Relaxed structures from a DFT study of interstitial F near the interface of amorphous HfO2 on amorphous InGa3Zn2O8

They can include metastable forms and reference structures, such as a clean host or a free molecule. Learned potentials proposed many of the starting structures, and made any amorphous part.

A periodic cell (FGa60Hf80In20O320Zn40, net moment 1 μB), relaxed in HSE06:
521
Lattice="11 11 0 -11 11 0 0 0 25.96" pbc="T T T"
O -4.739 8.408 0.012
O 6.288 8.367 0.011
Ga 0.863 4.816 0.172
Ga 0.873 15.862 0.165
O 0.634 1.322 0.405
O 0.635 12.343 0.377
Ga 1.796 9.337 0.56
Ga -9.194 9.377 0.571
O 4.515 5.738 0.741
O -6.684 10.988 0.668
O 4.265 10.986 0.662
O 4.495 16.753 0.741
O 0.479 19.113 0.837
O -0.723 5.818 0.938
O 0.492 8.066 0.855
O -7.565 8.464 0.914
O 3.44 8.452 0.906
O -0.724 16.867 0.929
Zn -6.227 12.887 1.002
Zn 4.756 12.891 0.983
In -1.253 2.428 1.101
In -1.255 13.447 1.098
O -3.279 9.952 1.304
O 7.713 9.959 1.296
O 1.828 5.497 1.654
O -3.823 5.843 1.701
Zn -3.7 11.842 1.698
Zn 7.288 11.849 1.685
O 1.817 16.521 1.659
O -3.813 16.86 1.71
Zn -3.925 7.957 1.767
Zn 7.072 7.971 1.793
In -1.214 9.8 1.823
In 9.78 9.796 1.841
O 1.044 10.369 1.942
O -9.961 10.37 1.972
Ga -6.494 9.776 2.095
Ga 4.483 9.777 2.092
Ga -9.597 12.289 2.149
Ga 1.399 12.294 2.124
O -4.777 13.63 2.148
O 6.208 13.622 2.14
Zn -5.299 15.581 2.076
Zn 5.687 15.582 2.076
O -7.846 13.022 2.194
O 3.147 13.032 2.182
Ga 0.514 6.756 2.261
O -1.989 7.767 2.347
Ga 0.501 17.783 2.253
O 0.588 3.022 2.394
In 3.463 6.761 2.443
O 0.585 14.027 2.392
O -1.991 18.787 2.373
O -2.097 3.722 2.549
Ga -2.11 5.613 2.532
O 9.35 11.846 2.466
O -1.653 11.862 2.469
Ga -2.108 16.63 2.546
In 3.457 17.77 2.451
O -2.085 14.74 2.562
Zn 2.616 3.841 2.697
Zn 2.606 14.848 2.7
O -5.787 8.08 2.863
O 5.211 8.084 2.858
O -5.22 11.06 2.982
O 5.766 11.053 2.961
O 1.723 7.845 3.139
O 1.713 18.855 3.136
O 4.22 4.914 3.372
O 4.208 15.917 3.374
O -0.409 5.789 3.545
O -7.649 10.169 3.483
O 3.338 10.173 3.482
O -0.408 16.801 3.541
Zn -3.452 13.893 3.62
Zn 7.539 13.881 3.613
Ga -9.477 9.657 3.737
Ga 1.505 9.658 3.717
Zn -6.95 12.014 3.717
Zn 4.044 12.022 3.703
Ga 0.149 4.064 3.881
Ga 0.138 15.07 3.877
O -0.723 9.644 3.968
O -0.732 20.645 3.998
O -9.831 11.757 4.093
O 1.16 11.765 4.069
O -2.816 6.049 4.298
O -2.807 17.058 4.318
Ga 6.736 10.666 4.448
In -1.974 7.964 4.484
Ga -4.256 10.662 4.469
In -0.924 11.798 4.492
In 10.08 11.791 4.5
In -1.973 18.971 4.52
O 1.883 4.272 4.563
O 1.873 15.269 4.568
Ga -5.574 7.893 4.713
Ga 5.424 7.894 4.707
O -3.921 8.897 4.689
O 7.075 8.904 4.69
O 3.465 6.904 4.88
O -2.98 11.977 4.946
O 8.01 11.989 4.91
O 3.45 17.905 4.889
O -0.763 2.961 5.032
O -0.765 13.975 5.046
O -4.396 14.584 5.103
O 6.6 14.576 5.098
Ga 3.441 5.061 5.152
Ga 3.43 16.063 5.161
O -7.318 12.973 5.287
O 3.676 12.989 5.269
Ga -3.796 5.206 5.554
O 1.578 9.306 5.566
Ga -3.79 16.21 5.57
O 1.593 20.295 5.585
O -5.111 6.457 5.716
O 5.897 6.464 5.717
O 5.844 11.277 5.935
O -5.141 11.259 5.966
In -9.108 12.284 6.024
In 1.879 12.312 5.992
Ga 2.73 8.037 6.098
Ga 2.739 19.023 6.137
Zn -5.941 13.93 6.177
Zn 5.045 13.945 6.176
O -6.451 8.706 6.332
O 4.541 8.72 6.313
O -1.301 7.926 6.445
O -0.216 11.356 6.549
O -1.306 18.921 6.491
O -0.211 0.344 6.56
Zn -0.02 9.351 6.661
Ga 7.426 12.157 6.72
Zn 0 20.337 6.686
Ga -0.579 3.419 6.795
O 4.061 4.561 6.828
Ga -3.562 12.128 6.761
Ga -0.581 14.424 6.812
O 4.05 15.562 6.841
Ga -6.283 10.397 7.087
Ga 4.697 10.421 7.053
O 1.026 2.667 7.316
O -3.081 5.213 7.278
O -0.495 5.168 7.269
O 2.986 11.041 7.347
O 1.025 13.665 7.324
O -3.061 16.198 7.288
O -0.47 16.169 7.314
Zn -5.371 7.238 7.415
Zn 5.59 7.247 7.404
O -7.993 11.026 7.385
O -1.934 2.354 7.574
Ga -1.911 6.642 7.611
O -4.687 13.341 7.578
O -1.925 13.36 7.605
O 6.31 13.352 7.568
Ga -1.873 17.604 7.643
O 2.003 7.457 7.679
O 8.273 10.802 7.724
O 2.017 18.436 7.717
O -2.705 10.8 7.796
Zn 0.889 5.919 8.244
O 7.344 7.649 8.242
O -3.623 7.676 8.225
Ga -1.091 11.671 8.204
Ga 9.883 11.666 8.187
Zn 0.918 16.887 8.312
O 5.739 10.427 8.55
O -5.237 10.414 8.577
In -3.331 3.638 8.69
Ga 7.394 9.454 8.748
O 0.364 9.857 8.651
In -3.346 14.638 8.715
O 0.403 20.828 8.654
Ga 4.17 4.701 8.764
Ga -3.582 9.445 8.839
Ga 4.193 15.688 8.796
O -6.48 6.688 8.901
O 4.499 6.7 8.896
Ga -8.813 10.379 8.908
Ga 2.166 10.376 8.86
Zn 1.727 2.688 9.031
Zn 1.786 13.665 9.013
O -7.266 13.905 9.126
O 3.771 13.874 9.107
O -0.832 6.927 9.2
Zn -5.508 12.518 9.164
Zn 5.468 12.556 9.164
O -0.868 17.899 9.282
Ga 2.8 7.425 9.411
O 3.42 9.21 9.528
O -5.031 15.688 9.525
O 6.002 15.676 9.545
Ga 2.824 18.415 9.451
O 2.322 5.5 9.562
O -7.572 9.203 9.598
O 2.351 16.485 9.609
Ga -0.312 8.72 9.995
O 8.916 9.398 9.989
O -9.072 11.813 9.986
O 1.968 11.788 9.976
O -1.083 12.047 10.049
O 9.902 12.018 10.024
Ga -0.299 19.717 9.99
In 6.329 6.675 10.138
O -2.082 9.376 10.114
O -3.843 13.098 10.122
O 7.155 13.098 10.115
In -4.687 6.676 10.18
O 6.374 8.876 10.434
O -2.167 4.193 10.458
O -4.603 8.866 10.473
O -2.282 15.276 10.509
O 1.313 7.877 10.576
Ga 4.806 9.911 10.628
O 1.304 18.853 10.594
Ga -1.472 5.897 10.676
Ga -6.164 9.902 10.689
O -6.198 11.717 10.734
O 1.074 3.208 10.755
O 4.831 11.718 10.755
O 1.171 14.158 10.765
Ga -1.487 16.918 10.802
Ga -2.699 11.973 11.001
Ga 8.31 11.989 10.993
Zn 0.504 11.449 11.136
Zn 0.476 0.484 11.169
O -2.866 6.91 11.16
In 3.342 13.042 11.188
In -7.658 13.069 11.151
O -2.867 18.022 11.244
Ga 1.808 4.88 11.381
Ga 7.931 8.958 11.516
O 3.663 15.085 11.534
Ga 1.906 15.812 11.452
O 3.492 4.095 11.638
Zn 7.28 14.522 11.621
O -0.055 5.385 11.694
Ga -3.075 8.865 11.664
Zn -3.77 14.488 11.686
O -0.083 16.23 11.742
O 0.056 9.625 11.83
O 0.003 20.605 11.818
O 5.225 6.581 11.881
O -5.861 6.688 11.893
In -0.655 14.087 12.021
In -0.674 3.158 12.083
O 7.717 10.707 12.188
O -3.372 10.75 12.182
O 4.445 9.365 12.333
O -6.496 9.415 12.411
Ga 4.763 4.987 12.544
Ga 1.126 8.082 12.476
O -2.538 13.131 12.492
O 8.407 13.102 12.508
Ga 4.792 16.059 12.528
Ga 1.1 19.039 12.488
O 2.071 6.381 12.79
O 2.103 17.359 12.769
O 0.082 1.311 12.897
O -8.108 12.078 12.898
O 0.183 12.294 12.863
O 2.974 12.078 12.99
Zn 5.58 8.03 13.117
O -5.023 14.736 13.063
O 6.226 15.065 13.055
Zn -5.303 8.098 13.183
O 7.578 8.192 13.211
O 1.597 14.849 13.249
O 1.244 3.795 13.334
O -0.41 7.47 13.423
O -3.399 8.309 13.356
Zn 10.344 10.44 13.448
O -0.397 18.353 13.393
Zn -0.587 10.449 13.47
Zn -7.616 10.293 13.588
Zn 3.452 10.262 13.629
F -2.588 16.483 13.731
O -1.326 4.238 13.803
Hf 0.215 5.574 13.871
Hf 0.287 16.445 13.887
O 2.113 8.662 14.029
O -0.795 14.75 14.042
O 2.11 19.637 14.021
Hf 1.732 2.081 14.124
Hf -3.617 11.816 14.098
Hf 7.437 11.88 14.112
Hf 1.722 13.117 14.105
O 4.215 5.293 14.304
O 4.256 16.245 14.331
Zn -2.027 7.616 14.511
Zn -2.029 18.328 14.5
Hf 3.151 6.957 14.681
O -2.098 10.737 14.685
O 8.853 10.68 14.721
Hf 3.168 17.943 14.658
O 5.793 13.027 14.799
O 4.919 7.97 14.914
O -5.341 12.809 14.919
O -6.049 7.864 14.958
O 0.36 10.571 15.143
Hf 5.59 14.992 15.133
O 0.335 21.527 15.095
O 6.106 10.601 15.245
Hf -5.81 14.754 15.2
O 1.627 5.747 15.341
O -4.785 10.437 15.259
O -2.566 13.144 15.32
O 8.576 13.137 15.334
O 1.694 16.681 15.325
O -7.925 10.783 15.433
O -7.874 13.9 15.439
O 3.228 10.652 15.518
O 3.22 13.595 15.534
Hf -2.244 15.225 15.467
O -0.938 5.943 15.632
O -0.908 16.841 15.62
O -3.779 5.023 15.665
O -4.159 15.895 15.663
O 0.672 1.921 15.831
Hf -1.934 4.133 15.793
O 0.691 12.94 15.84
O -3.039 18.922 16.024
Hf 9.988 11.783 16.103
Hf -1.042 11.886 16.076
Hf 4.624 11.945 16.146
O -2.928 7.894 16.169
Hf 1.569 9.427 16.179
Hf 1.539 20.402 16.165
Hf -6.246 11.518 16.306
Hf -4.776 8.691 16.398
Hf 6.151 8.835 16.413
O 2.738 7.678 16.594
O 2.72 18.667 16.564
O -0.012 19.018 16.728
O 0.003 8.081 16.808
O -0.038 4.009 16.978
Hf 0.674 17.091 17.045
Hf 0.646 6.157 17.079
O 5.383 14.937 17.137
O 0.101 15.019 17.059
Hf 1.907 2.96 17.183
Hf 1.894 13.942 17.218
O -5.827 14.91 17.198
O 5.476 7.161 17.528
O -6.22 9.722 17.49
O 10.057 10.323 17.509
O -1.036 10.407 17.521
O -2.523 15.332 17.493
O -5.483 7.142 17.609
O 5.977 12.167 17.636
O -2.54 4.217 17.736
O -4.932 12.135 17.722
Hf -1.885 19.415 17.693
Hf -1.87 8.491 17.827
O -7.47 12.704 17.811
Hf -4.255 16.516 17.769
O -1.405 1.763 17.891
Hf -4.148 5.531 17.883
O 7.458 9.612 17.897
O 4.913 9.7 17.883
O -8.879 10.046 17.913
O 2.139 10.053 17.927
O -1.445 12.848 17.855
O 3.516 12.777 17.915
O 2.148 4.812 18.006
O -3.631 9.553 18.038
O 2.235 15.838 18.012
Hf 3.68 8.045 18.438
Hf -7.323 8.053 18.411
O 1.065 12.703 18.636
O -2.809 17.799 18.613
O 1.127 1.803 18.652
O -2.756 6.78 18.711
Hf -0.973 14.663 18.762
Hf -0.895 3.573 18.89
O -0.242 5.688 18.904
Hf -5.726 13.742 18.863
Hf 5.279 13.765 18.858
O -0.247 16.768 18.869
O 1.674 7.474 19.019
O 1.695 18.519 19.02
Hf 6.404 10.877 19.214
Hf -0.822 11.476 19.23
Hf 10.065 11.342 19.268
Hf -8.306 11.452 19.318
Hf -4.422 10.98 19.353
Hf 2.681 11.432 19.36
O -4.899 15.656 19.456
O 6.148 15.653 19.522
O -0.906 19.397 19.525
O 3.856 6.39 19.649
O -0.857 8.354 19.598
O 3.861 17.403 19.658
O 6.923 13.03 19.826
Hf 1.792 5.587 19.927
O -4.019 13.057 19.864
Hf 1.793 16.613 19.902
O -7.517 9.404 20.01
O -6.323 11.908 19.998
O 4.636 11.896 20.017
O 3.292 9.371 20.104
O 8.342 10.749 20.105
O -2.195 15.518 20.133
O -10.208 10.724 20.173
O 0.798 10.716 20.201
O -2.51 10.788 20.156
O 0.748 3.87 20.348
O -2.095 4.443 20.285
O 0.728 14.905 20.267
O -1.084 2.006 20.448
O -1.138 13.112 20.446
O -6.853 14.394 20.44
Hf -1.579 17.46 20.381
Hf -1.529 6.431 20.46
Hf 0.963 8.719 20.543
O 4.178 14.413 20.454
Hf 0.888 19.715 20.502
O 6.129 9.706 20.937
O -4.765 9.762 20.987
Hf 4.741 5.276 21.169
O -8.598 12.509 21.157
O 2.349 12.588 21.152
Hf 4.729 16.305 21.2
O 0.417 6.723 21.287
Hf -3.332 14.274 21.295
Hf 7.558 14.27 21.272
O 0.377 17.767 21.265
O -2.951 18.651 21.311
O -2.902 7.648 21.351
Hf 0.606 2.231 21.501
Hf 0.557 13.342 21.511
O 2.679 5.568 21.747
O 2.653 16.585 21.737
Hf -6.571 9.04 21.846
Hf -2.802 9.591 21.841
Hf 8.071 9.591 21.801
Hf 4.369 9.01 21.883
O -0.768 20.447 21.915
O -4.381 4.902 22.029
O 5.286 7.143 22.011
O -5.692 7.171 22.007
O -0.662 9.413 21.985
Hf -6.766 12.979 22.022
Hf 4.188 12.985 22.021
O -4.376 15.879 21.99
O 2.303 19.431 22.059
O 2.294 8.392 22.155
O -1.899 16.624 22.395
O -1.873 5.678 22.511
O -6.721 10.943 22.536
O 4.215 10.935 22.535
O -4.753 13.147 22.513
O 6.196 13.141 22.518
O -2.329 2.772 22.902
O -6.756 14.943 22.905
O 4.213 14.96 22.91
Hf -3.775 17.639 22.921
Hf -3.758 6.67 22.967
O -2.286 13.804 22.961
Hf 1.652 17.781 23.049
O 0.495 3.4 23.121
Hf 1.638 6.722 23.083
O 0.468 14.492 23.125
O 0.429 0.892 23.235
O 0.433 11.944 23.234
O -3.806 8.716 23.476
O 7.179 8.673 23.484
O -2.268 10.721 23.512
O 8.637 10.734 23.474
Hf -0.379 21.139 23.715
Hf -1.31 4.286 23.821
Hf -0.264 10.136 23.779
Hf -1.353 15.396 23.875
O 0.382 8.171 24.007
O -6.739 8.903 24.007
O 4.267 8.904 24.03
O -7.812 12.685 24.02
O 3.159 12.694 24.036
O 0.362 19.225 23.958
O 3.11 6.328 24.418
Hf -3.889 13.205 24.412
Hf 7.091 13.207 24.399
O 3.102 17.36 24.396
O 0.302 5.747 24.498
O -5.216 5.965 24.484
O 5.799 5.95 24.474
O 0.323 16.805 24.489
Hf -7.041 10.838 24.565
Hf 3.913 10.844 24.563
Hf 1.288 2.122 24.674
O -4.888 11.301 24.7
O 6.066 11.303 24.702
Hf 1.257 13.192 24.657
O -2.479 17.538 24.672
Hf 4.141 4.459 24.779
O -2.565 6.691 24.764
Hf 4.14 15.49 24.783
O -2.963 3.949 24.999
O -9.04 10.327 24.992
O 1.9 10.272 24.958
Hf -3.472 9.932 25.136
Hf 7.48 9.928 25.132
O -2.978 14.94 25.052
Hf -0.8 7.327 25.394
Hf 4.634 7.434 25.36
Hf -6.376 7.457 25.365
O -5.579 13.996 25.412
O 5.419 14.013 25.405
Hf -0.793 18.361 25.371
O -0.323 3.458 25.519
O 2.329 3.789 25.466
O -1.359 9.407 25.52
O -0.326 14.512 25.533
O 2.33 14.829 25.466
O -1.424 20.391 25.471
Zn -3.762 5.489 25.796
Zn -3.772 16.505 25.805
O -2.773 12.318 25.903
O 8.209 12.321 25.888
